Relaxed structures: P21/m TiS3(10-1) on I-42d CuAlS2(101)

3 cells of TiS3(10-1) on 3 of CuAlS2(101), with [010] along [1-3-1]; the film is strained by −0.1% and −4.8% in the plane and +2.1% along its normal. The learned potential PET-MAD placed the film on the substrate, for up to three pairs of terminations. DFT then relaxed up to 6 Å on each side of the interface, with the rest of the substrate held and the rest of the film rigid, and the same atoms of each slab alone.

The interface (24 Al, 24 Cu, 138 S and 30 Ti atoms), relaxed in r2SCAN+rVV10:
216
Lattice="7.9158 5.8518 0 -7.9158 5.8518 0 0 0 56" pbc="T T F"
S 1.328 1.626 7.466
S -1.311 7.478 7.466
S 3.966 7.478 7.466
S -3.97 5.178 8.398
S 1.307 5.178 8.398
S 6.584 5.178 8.398
Al -3.052 3.203 8.624
Al 2.225 3.203 8.624
Al -0.414 9.055 8.624
Al 0.011 0.973 9.104
Al -2.628 6.825 9.104
Al 2.65 6.825 9.104
S -1.227 2.791 9.808
S -3.866 8.643 9.808
S 1.412 8.643 9.808
Cu -5.121 4.574 10.267
Cu 0.156 4.574 10.267
Cu 5.434 4.574 10.267
S -6.626 6.269 10.921
S -1.349 6.269 10.921
S 3.929 6.269 10.921
Cu -2.68 2.208 11.47
Cu 2.597 2.208 11.47
Cu -0.042 8.059 11.47
S -3.945 4.004 12.147
S 1.332 4.004 12.147
S -1.307 9.855 12.147
Al -2.639 5.755 12.695
Al 2.639 5.755 12.695
Al 0 11.607 12.695
S -1.285 1.663 13.284
S -3.923 7.515 13.284
S 1.354 7.515 13.284
Al 0 3.424 13.873
Al -2.639 9.276 13.873
Al 2.639 9.276 13.873
S -6.597 5.169 14.43
S -1.319 5.169 14.43
S 3.958 5.169 14.43
Cu -5.277 6.945 15.05
Cu 0 6.945 15.05
Cu 5.277 6.945 15.05
S 1.285 2.853 15.639
S -1.354 8.705 15.639
S 3.923 8.705 15.639
Cu -2.639 4.614 16.228
Cu 2.639 4.614 16.228
Cu 0 10.466 16.228
S -3.958 6.39 16.848
S 1.319 6.39 16.848
S 6.597 6.39 16.848
Al 0 2.283 17.405
Al -2.639 8.134 17.405
Al 2.639 8.134 17.405
S -1.285 4.043 17.994
S 3.993 4.043 17.994
S 1.354 9.895 17.994
Al -5.277 5.803 18.583
Al 0 5.803 18.583
Al 5.277 5.803 18.583
S 1.319 1.696 19.141
S -1.319 7.548 19.141
S 3.958 7.548 19.141
Cu -2.639 3.472 19.76
Cu 2.639 3.472 19.76
Cu 0 9.324 19.76
S 1.304 5.235 20.343
S 6.583 5.246 20.342
S -3.998 5.218 20.369
Cu 2.623 7.008 20.942
Cu 0.02 1.142 20.969
Cu -2.632 6.971 20.95
S -1.284 2.956 21.5
S -3.932 8.773 21.543
S 1.299 8.784 21.55
Al 0.049 4.657 22.133
Al 5.296 4.66 22.102
Al -5.279 4.635 22.152
S -1.23 6.431 22.681
S 4.033 6.45 22.652
S -6.479 6.465 22.688
Al -2.601 2.396 23.232
Al 2.753 2.348 23.363
Al 0.055 8.201 23.353
S 1.408 4.108 23.881
S -1.272 10.011 23.865
Cu -0.291 0.357 24.025
S -4.024 4.014 23.951
Cu -2.896 5.95 24.043
Cu 2.4 6.17 24.116
S -1.56 1.837 25.051
S -3.983 7.549 25.117
S 1.05 7.557 25.186
Cu -2.826 9.468 25.338
Cu 0.393 2.775 25.365
Cu 3.041 8.439 25.599
S 4.16 4.29 27.241
S 1.406 2.309 27.299
S 6.781 6.163 27.447
S -4.566 5.475 27.497
S -1.827 7.454 27.525
S 1.221 5.452 27.648
S 3.865 7.499 27.551
S -1.472 3.603 27.669
S 0.766 9.385 27.694
Ti -4.21 7.857 27.966
Ti -6.889 5.936 28.242
Ti -1.575 9.85 28.229
Ti -2.172 1.834 29.23
Ti 0.449 3.775 29.234
Ti 3.081 5.734 29.19
S 3.36 8.163 29.439
S -4.799 5.992 29.475
S 0.718 6.205 29.478
S -2.257 7.889 29.487
S -1.908 4.246 29.571
S 0.421 9.888 29.666
S 2.74 3.436 29.955
S 5.329 5.398 30.035
S 0.087 1.503 30.063
S -2.332 2.022 31.904
S 0.323 3.975 31.905
S 2.947 5.924 31.89
S -2.571 5.223 32.315
S -5.602 7.059 32.313
S 0.068 7.174 32.315
S -2.963 9.01 32.313
S 2.706 9.124 32.315
S -0.324 10.961 32.313
Ti -0.051 1.677 32.646
Ti 2.588 3.627 32.646
Ti 5.227 5.578 32.646
Ti -3.313 3.456 33.854
Ti -0.675 5.406 33.854
Ti 1.964 7.357 33.854
S 1.849 1.866 34.182
S 4.488 3.816 34.182
S 7.126 5.767 34.182
S -3.041 5.873 34.189
S -0.402 7.824 34.189
S 2.236 9.774 34.189
S -1.043 3.129 34.605
S 1.596 5.08 34.605
S 4.234 7.03 34.605
S -3.434 3.644 36.554
S -0.796 5.594 36.554
S 1.843 7.545 36.554
S 1.202 2.852 36.971
S 3.841 4.802 36.971
S -6.321 4.916 36.974
S 6.479 6.753 36.971
S -3.683 6.867 36.974
S -1.044 8.818 36.974
Ti -1.162 3.321 37.305
Ti 1.476 5.271 37.305
Ti 4.115 7.222 37.305
Ti -4.425 5.1 38.513
Ti -1.787 7.05 38.513
Ti 0.852 9.001 38.513
S -1.902 1.559 38.841
S 0.737 3.51 38.841
S 3.376 5.46 38.841
S -6.791 5.567 38.848
S -4.153 7.517 38.848
S -1.514 9.468 38.848
S -2.155 4.773 39.264
S 0.484 6.724 39.264
S 3.122 8.675 39.264
S -4.546 5.288 41.213
S -1.908 7.239 41.213
S 0.731 9.189 41.213
S 0.482 0.709 41.633
S -2.548 2.545 41.63
S 3.121 2.659 41.633
S 0.09 4.496 41.63
S 5.76 4.61 41.633
S 2.729 6.446 41.63
Ti -2.275 4.965 41.964
Ti 0.364 6.915 41.964
Ti 3.003 8.866 41.964
Ti -5.537 6.744 43.172
Ti -2.898 8.694 43.172
Ti -0.26 10.645 43.172
S 0.013 1.359 43.507
S -3.014 3.203 43.5
S 2.651 3.309 43.507
S -0.375 5.154 43.5
S 5.29 5.26 43.507
S 2.264 7.104 43.5
S -5.906 4.467 43.922
S -3.267 6.417 43.922
S -0.628 8.368 43.922
S -5.661 6.906 45.801
S -3.022 8.857 45.801
S -0.383 10.807 45.801
S -0.732 2.423 46.336
S -3.664 4.162 46.297
S 1.907 4.374 46.336
S -1.025 6.113 46.297
S 4.545 6.324 46.336
S 1.613 8.063 46.297
Ti -6.035 4.639 46.616
Ti -3.397 6.59 46.616
Ti -0.758 8.54 46.616
Ti 1.319 2.388 47.668
Ti 3.957 4.339 47.668
Ti 6.596 6.289 47.668
S -4.138 4.838 48.164
S -1.499 6.789 48.164
S 1.14 8.739 48.164
S -1.018 2.808 48.339
S 1.62 4.759 48.339
S 4.259 6.71 48.339
S -7.045 6.066 48.551
S -4.406 8.016 48.551
S -1.768 9.967 48.551

The strained slab of P21/m TiS3(10-1) alone (90 S and 30 Ti atoms), relaxed in r2SCAN+rVV10:
120
Lattice="7.9158 5.8518 0 -7.9158 5.8518 0 0 0 34.56" pbc="T T F"
S 1.453 2.367 6.623
S 4.091 4.317 6.623
S 6.73 6.268 6.623
S -4.567 5.609 6.846
S -1.929 7.56 6.844
S 0.71 9.511 6.843
S -1.443 3.572 7.022
S 1.195 5.523 7.022
S 3.834 7.474 7.022
Ti -6.915 6.045 7.505
Ti -4.277 7.995 7.505
Ti -1.638 9.946 7.505
Ti -2.197 1.84 8.581
Ti 0.442 3.79 8.581
Ti 3.08 5.741 8.581
S -4.847 6.002 8.837
S -2.208 7.952 8.836
S 0.43 9.902 8.836
S -1.932 4.268 8.877
S 0.706 6.218 8.877
S 3.345 8.169 8.877
S 0.073 1.509 9.395
S 2.712 3.459 9.395
S 5.351 5.41 9.395
S -2.321 2.02 11.273
S 0.318 3.971 11.273
S 2.956 5.922 11.273
S -2.563 5.216 11.678
S -5.594 7.053 11.676
S 0.075 7.167 11.678
S -2.955 9.004 11.676
S 2.714 9.118 11.678
S -0.317 10.954 11.676
Ti -0.043 1.67 12.009
Ti 2.596 3.621 12.009
Ti 5.234 5.572 12.009
Ti -3.306 3.449 13.218
Ti -0.667 5.4 13.218
Ti 1.972 7.35 13.218
S 1.857 1.859 13.546
S 4.495 3.81 13.546
S 7.134 5.76 13.546
S -3.033 5.867 13.553
S -0.395 7.817 13.553
S 2.244 9.768 13.553
S -1.035 3.123 13.968
S 1.603 5.073 13.968
S 4.242 7.024 13.968
S -3.427 3.637 15.918
S -0.788 5.588 15.918
S 1.85 7.538 15.918
S 1.21 2.845 16.335
S 3.849 4.796 16.335
S -6.314 4.91 16.337
S 6.487 6.746 16.335
S -3.675 6.861 16.337
S -1.037 8.811 16.337
Ti -1.155 3.314 16.668
Ti 1.484 5.265 16.668
Ti 4.122 7.215 16.668
Ti -4.418 5.093 17.877
Ti -1.779 7.044 17.877
Ti 0.86 8.994 17.877
S -1.894 1.552 18.205
S 0.744 3.503 18.205
S 3.383 5.454 18.205
S -6.784 5.56 18.212
S -4.145 7.511 18.212
S -1.507 9.461 18.212
S -2.147 4.767 18.627
S 0.491 6.718 18.627
S 3.13 8.668 18.627
S -4.539 5.281 20.577
S -1.9 7.232 20.577
S 0.738 9.183 20.577
S 0.49 0.702 20.996
S -2.541 2.538 20.994
S 3.129 2.653 20.996
S 0.098 4.489 20.994
S 5.767 4.603 20.996
S 2.737 6.44 20.994
Ti -2.267 4.958 21.327
Ti 0.372 6.909 21.327
Ti 3.01 8.86 21.327
Ti -5.529 6.737 22.536
Ti -2.891 8.688 22.536
Ti -0.252 10.638 22.536
S 0.02 1.352 22.871
S -3.006 3.196 22.864
S 2.659 3.303 22.871
S -0.367 5.147 22.864
S 5.297 5.253 22.871
S 2.271 7.098 22.864
S -5.898 4.46 23.286
S -3.259 6.411 23.286
S -0.621 8.361 23.286
S -5.653 6.9 25.164
S -3.014 8.85 25.164
S -0.376 10.801 25.164
S -0.724 2.417 25.7
S -3.656 4.156 25.66
S 1.914 4.367 25.7
S -1.018 6.106 25.66
S 4.553 6.318 25.7
S 1.621 8.057 25.66
Ti -6.027 4.633 25.979
Ti -3.389 6.583 25.979
Ti -0.75 8.534 25.979
Ti 1.326 2.382 27.032
Ti 3.965 4.332 27.032
Ti 6.604 6.283 27.032
S -4.13 4.832 27.528
S -1.491 6.782 27.528
S 1.147 8.733 27.528
S -1.011 2.802 27.702
S 1.628 4.752 27.702
S 4.267 6.703 27.702
S -7.037 6.059 27.915
S -4.399 8.01 27.915
S -1.76 9.96 27.915

The interface (24 Al, 24 Cu, 138 S and 30 Ti atoms), relaxed in r2SCAN+rVV10:
216
Lattice="7.9158 5.8518 0 -7.9158 5.8518 0 0 0 56" pbc="T T F"
S -1.652 3.98 7.38
S 3.625 3.98 7.38
S 0.986 9.832 7.38
Cu -0.097 2.683 7.989
Cu -2.736 8.535 7.989
Cu 2.542 8.535 7.989
Cu -5.603 5.254 8.618
Cu -0.326 5.254 8.618
Cu 4.951 5.254 8.618
S 1.429 1.525 8.919
S -1.209 7.377 8.919
S 4.068 7.377 8.919
Al -2.554 3.387 9.322
Al 2.724 3.387 9.322
Al 0.085 9.239 9.322
S -3.888 5.112 10.036
S 1.389 5.112 10.036
S 6.666 5.112 10.036
Al -0.009 1.062 10.618
Al -2.648 6.914 10.618
Al 2.629 6.914 10.618
S -1.331 2.801 11.175
S -3.969 8.653 11.175
S 1.308 8.653 11.175
Cu -5.279 4.571 11.779
Cu -0.001 4.571 11.779
Cu 5.276 4.571 11.779
S -6.631 6.326 12.374
S -1.354 6.326 12.374
S 3.923 6.326 12.374
Cu -2.639 2.234 12.963
Cu 2.639 2.234 12.963
Cu 0 8.086 12.963
S -3.958 4.01 13.583
S 1.319 4.01 13.583
S -1.319 9.862 13.583
Al -2.639 5.755 14.14
Al 2.639 5.755 14.14
Al 0 11.607 14.14
S -1.285 1.663 14.729
S -3.923 7.515 14.729
S 1.354 7.515 14.729
Al 0 3.424 15.318
Al -2.639 9.276 15.318
Al 2.639 9.276 15.318
S -6.597 5.169 15.876
S -1.319 5.169 15.876
S 3.958 5.169 15.876
Cu -5.277 6.945 16.496
Cu 0 6.945 16.496
Cu 5.277 6.945 16.496
S 1.285 2.853 17.084
S -1.354 8.705 17.084
S 3.923 8.705 17.084
Cu -2.639 4.614 17.673
Cu 2.639 4.614 17.673
Cu 0 10.466 17.673
S -3.958 6.39 18.293
S 1.319 6.39 18.293
S 6.597 6.39 18.293
Al 0 2.283 18.851
Al -2.639 8.134 18.851
Al 2.639 8.134 18.851
S -1.285 4.043 19.44
S 3.993 4.043 19.44
S 1.354 9.895 19.44
Al -5.258 5.793 20.04
Al 0.006 5.795 20.016
Al 5.283 5.81 20.02
S 1.307 1.675 20.601
S -1.276 7.569 20.572
S 3.989 7.566 20.573
Cu 2.619 3.455 21.239
Cu -2.575 3.458 21.299
Cu 0.029 9.347 21.291
S 1.242 5.213 21.792
S -3.941 5.267 21.792
S 6.585 5.292 21.776
Cu 2.715 6.88 22.334
Cu -2.479 6.956 22.436
Cu 0.064 1.195 22.505
S -3.826 8.766 22.891
S 1.533 8.774 22.924
S -1.37 2.852 23.176
Al -0.059 4.678 23.604
Al -5.218 4.775 23.609
Al 5.25 4.789 23.554
Al 2.231 2.518 24.002
Al -0.359 8.386 23.975
S 3.872 6.397 24.23
S -6.581 6.396 24.318
S -1.27 6.428 24.302
Al -2.921 2.36 24.869
S -1.253 9.988 25.095
S 1.408 4.136 25.166
S -3.709 4.404 25.193
S 4.74 7.9 27.225
S 7.258 6.034 27.438
S 1.852 9.873 27.372
S -1.338 4.737 27.504
S -4.084 6.69 27.471
S 1.726 6.73 27.718
S 1.296 2.833 27.812
S 4.342 4.745 27.757
S -1.016 8.599 27.8
Ti -3.759 4.323 27.95
Ti -1.021 2.357 28.282
Ti -6.4 6.231 28.257
Ti 3.582 6.471 29.309
Ti 0.95 8.441 29.302
Ti -1.682 10.397 29.34
S -1.771 4.327 29.466
S -4.289 6.226 29.46
S 3.871 4.052 29.619
S 1.211 6 29.556
S -1.399 7.979 29.707
S 0.921 2.256 29.752
S 3.256 8.785 29.991
S 5.846 6.842 30.114
S 0.603 10.715 30.129
S 3.462 6.317 31.98
S 0.844 8.259 31.994
S -1.81 10.219 32
S 0.193 1.276 32.401
S 3.224 3.112 32.403
S -2.446 3.227 32.401
S 0.585 5.063 32.403
S -5.084 5.177 32.401
S -2.053 7.014 32.403
Ti 5.744 6.659 32.734
Ti 3.106 8.609 32.734
Ti 0.467 10.56 32.734
Ti 2.482 4.88 33.942
Ti -0.157 6.83 33.942
Ti -2.796 8.781 33.942
S -0.272 0.618 34.271
S 2.754 2.462 34.278
S -2.911 2.569 34.271
S 0.115 4.413 34.278
S -5.549 4.519 34.271
S -2.523 6.363 34.278
S 4.752 5.206 34.693
S 2.113 7.157 34.693
S -0.526 9.107 34.693
S 2.36 4.692 36.643
S -0.278 6.642 36.643
S -2.917 8.593 36.643
S -0.527 3.419 37.062
S -3.165 5.37 37.062
S 6.997 5.484 37.06
S -5.804 7.32 37.062
S 4.358 7.434 37.06
S 1.72 9.385 37.06
Ti 4.632 5.015 37.393
Ti 1.994 6.965 37.393
Ti -0.645 8.916 37.393
Ti 1.37 3.236 38.601
Ti -1.269 5.186 38.601
Ti -3.908 7.137 38.601
S -0.997 2.769 38.937
S -3.635 4.719 38.937
S -6.274 6.67 38.937
S 3.893 6.777 38.929
S 1.254 8.727 38.929
S -1.384 10.678 38.929
S 3.64 3.562 39.352
S 1.001 5.513 39.352
S -1.637 7.463 39.352
S 1.248 3.048 41.302
S -1.39 4.998 41.302
S -4.029 6.949 41.302
S -1.639 1.775 41.721
S -4.277 3.726 41.721
S -6.916 5.676 41.721
S 3.246 5.79 41.719
S 0.608 7.741 41.719
S -2.031 9.692 41.719
Ti 3.52 3.371 42.052
Ti 0.882 5.321 42.052
Ti -1.757 7.272 42.052
Ti 0.258 1.592 43.26
Ti -2.381 3.542 43.26
Ti -5.02 5.493 43.26
S 2.781 5.132 43.588
S 5.807 6.977 43.596
S 0.142 7.083 43.588
S 3.169 8.927 43.596
S -2.496 9.034 43.588
S 0.53 10.878 43.596
S 2.528 1.918 44.011
S -0.111 3.869 44.011
S -2.749 5.819 44.011
S 0.134 1.429 45.889
S -2.505 3.38 45.889
S -5.143 5.33 45.889
S 2.131 4.173 46.385
S 5.063 5.912 46.425
S -0.508 6.124 46.385
S 2.424 7.863 46.425
S -3.146 8.074 46.385
S -0.214 9.814 46.425
Ti -0.24 3.696 46.704
Ti -2.879 5.647 46.704
Ti -5.518 7.597 46.704
Ti 7.113 5.947 47.756
Ti 4.475 7.898 47.756
Ti 1.836 9.848 47.756
S 1.657 3.497 48.252
S -0.982 5.448 48.252
S -3.62 7.398 48.252
S 4.776 5.527 48.427
S 2.138 7.478 48.427
S -0.501 9.428 48.427
S -1.25 2.27 48.639
S -3.889 4.22 48.639
S -6.527 6.171 48.639
